Relaxed crystal structures

NbCrSi (P-62m), relaxed in PBE:
{"group": "P-62m", "cell": {"a": 6.642, "c": 3.315}, "sites": [["Nb", "3g", 0.5953, 0, 0.5], ["Cr", "3f", 0.2538, 0, 0], ["Si", "2c", "1/3", "2/3", 0], ["Si", "1b", 0, 0, 0.5]]}

NbVAs (P-62m), relaxed in r2SCAN:
{"group": "P-62m", "cell": {"a": 6.781, "c": 3.415}, "sites": [["Nb", "3g", 0.5959, 0, 0.5], ["V", "3f", 0.2561, 0, 0], ["As", "2c", "1/3", "2/3", 0], ["As", "1b", 0, 0, 0.5]]}

NbVAs (Pnma), relaxed in r2SCAN:
{"group": "Pnma", "cell": {"a": 6.583, "b": 3.49, "c": 7.924}, "sites": [["Nb", "4c", 0.0446, 0.25, 0.6653], ["V", "4c", 0.1329, 0.25, 0.0576], ["As", "4c", 0.2562, 0.25, 0.3598]]}

Nb6V7 (R-3m), relaxed in PBE:
{"group": "R-3m", "cell": {"a": 5.064, "c": 27.856}, "sites": [["V", "3a", 0, 0, 0], ["V", "18h", 0.8343, 0.1657, 0.2589], ["Nb", "6c", 0, 0, 0.1673], ["Nb", "6c", 0, 0, 0.351], ["Nb", "6c", 0, 0, 0.4545]]}

Nb5V8 (R3m), relaxed in PBE:
{"group": "R3m", "cell": {"a": 5.045, "c": 27.444}, "sites": [["V", "3a", 0, 0, 0], ["V", "9b", 0.8343, 0.1657, 0.2582], ["V", "9b", 0.1657, 0.8343, 0.7421], ["Nb", "3a", 0, 0, 0.1683], ["Nb", "3a", 0, 0, 0.8336], ["Nb", "3a", 0, 0, 0.3515], ["Nb", "3a", 0, 0, 0.6479], ["Nb", "3a", 0, 0, 0.458], ["V", "3a", 0, 0, 0.5472]]}

NbCrGe (P-62m), relaxed in PBE:
{"group": "P-62m", "cell": {"a": 6.763, "c": 3.365}, "sites": [["Nb", "3g", 0.5962, 0, 0.5], ["Cr", "3f", 0.2567, 0, 0], ["Ge", "2c", "1/3", "2/3", 0], ["Ge", "1b", 0, 0, 0.5]]}
